Relaxed surfaces of InTlCl6 (C2)

Miller indices refer to the conventional cell with roughly a = 6.5 Å, b = 11.2 Å, c = 6.3 Å, beta = 109.8°. A slab's termination, or an adsorbate's site, needn't be the most stable one. Unless it was free, the lattice is the bulk crystal's, which may come from another functional.

A (001) slab (18 Cl, 3 In and 3 Tl atoms), relaxed in r2SCAN+rVV10:
24
Lattice="6.4914 0 0 -3.2378 5.6262 0 0 0 29.1839" pbc="T T F"
Cl 2.807 0.865 7.197
Cl -0.653 2.764 7.199
Cl 2.732 4.823 7.189
In 4.87 0.939 8.661
Tl -1.619 4.691 8.662
Cl 0.438 0.859 10.138
Cl 3.894 2.762 10.12
Cl 0.542 4.798 10.109
Cl 4.794 0.922 13.147
Cl 1.665 2.979 13.116
Cl -1.503 4.663 13.136
Tl 3.806 2.849 14.592
In 0.568 4.722 14.592
Cl 2.824 0.92 16.048
Cl -0.522 2.954 16.037
Cl 2.626 4.641 16.068
Cl 0.598 1.135 19.046
Cl 3.925 2.817 19.064
Cl 0.489 4.707 19.075
Tl 2.742 1.006 20.522
In -0.499 2.88 20.522
Cl 4.894 1.131 21.985
Cl 1.559 2.796 21.995
Cl -1.463 4.705 21.987

A (111) slab (24 Cl, 4 In and 4 Tl atoms), relaxed in r2SCAN+rVV10 with the first 14 atoms held:
32
Lattice="6.4914 0 0 2.1729 9.5269 0 0 0 28.2274" pbc="T T F"
Cl 1.646 3.568 11.765
In 7.048 5.852 11.8
Cl 6.059 8.181 11.799
Cl 4.791 1.967 13.02
Tl 3.809 4.384 12.963
Cl 2.627 6.709 12.979
Cl 5.951 5.402 14.04
Cl 1.752 0.461 14.187
In 3.81 1.442 15.294
Cl 2.821 3.771 15.293
Cl 7.073 8.685 15.259
Cl 5.88 2.299 16.472
Cl 3.726 7.084 16.513
Tl 2.745 9.5 16.457
Cl 8.313 9.36 7.299
Cl 1.286 3.005 7.648
Cl 4.95 8.263 8.054
In 1.637 0.892 8.543
Cl 1.505 6.392 9.509
Tl 7.092 8.814 9.494
Cl 3.836 1.615 9.632
Cl 0.584 0.295 10.69
Cl 4.993 4.877 10.696
Cl 2.715 0.979 17.529
Cl 7.105 5.638 17.532
Cl 3.651 4.222 18.658
In 2.682 6.526 18.759
Cl 8.312 8.894 18.817
Tl 5.97 4.915 19.708
Cl 4.792 7.157 20.07
Cl 6.429 2.735 20.518
Cl 1.537 6.074 20.939

A (021) slab (18 Cl, 3 In and 3 Tl atoms), relaxed in r2SCAN+rVV10 with the first 8 atoms held:
24
Lattice="6.4992 0 0 1.1224 8.1592 0 0 0 25.7824" pbc="T T F"
Cl 3.284 5.737 11.274
Cl 0.96 1.105 11.819
Tl 1.122 6.873 12.193
Cl 6.448 4.571 12.517
Cl 5.46 7.849 13.28
In 4.372 5.579 13.555
Cl 3.412 3.253 13.86
Cl 2.296 6.667 14.508
Cl 3.652 4.827 7.207
Cl 5.3 1.471 7.267
Cl 2.046 0.508 8.278
Tl 3.226 2.773 8.31
Cl 0.917 3.618 9.296
In 6.442 1.326 9.495
Cl 6.71 7.129 9.766
Cl 4.352 2.337 10.566
Cl 6.571 1.845 15.256
Cl 5.312 5.385 15.901
Tl 4.395 2.998 16.272
Cl 3.313 0.688 16.491
In 1.117 1.584 17.474
Cl 2.26 3.787 17.601
Cl 5.622 2.809 18.529
Cl 1.906 7.782 18.67

A (11-1) slab (18 Cl, 3 In and 3 Tl atoms), relaxed in r2SCAN+rVV10 with the first 8 atoms held:
24
Lattice="6.4914 0 0 2.1886 7.0227 0 0 0 27.0522" pbc="T T F"
Cl 2.824 6.706 11.939
Cl 1.735 3.237 11.956
In 3.805 4.496 12.691
Cl 4.902 2.313 13.364
Cl 5.864 5.696 13.555
Tl 7.044 3.487 14.268
Cl 2.715 4.761 14.959
Cl 1.54 1.231 15.113
Cl 4.512 2.441 6.607
Cl 5.067 6.333 7.282
In 4.868 0.705 8.104
Cl 8.213 5.538 8.338
Cl 0.561 1.774 8.939
Tl 3.837 6.552 9.53
Cl 3.831 0.802 10.341
Cl 4.76 4.272 10.351
Cl 4.903 0.225 16.546
Cl 6.126 3.682 16.709
In 0.5 1.414 17.426
Cl 3.664 6.206 18.009
Cl 2.593 2.442 18.482
Tl 3.772 0.203 18.844
Cl 5.849 1.672 19.632
Cl 6.387 5.435 20.333
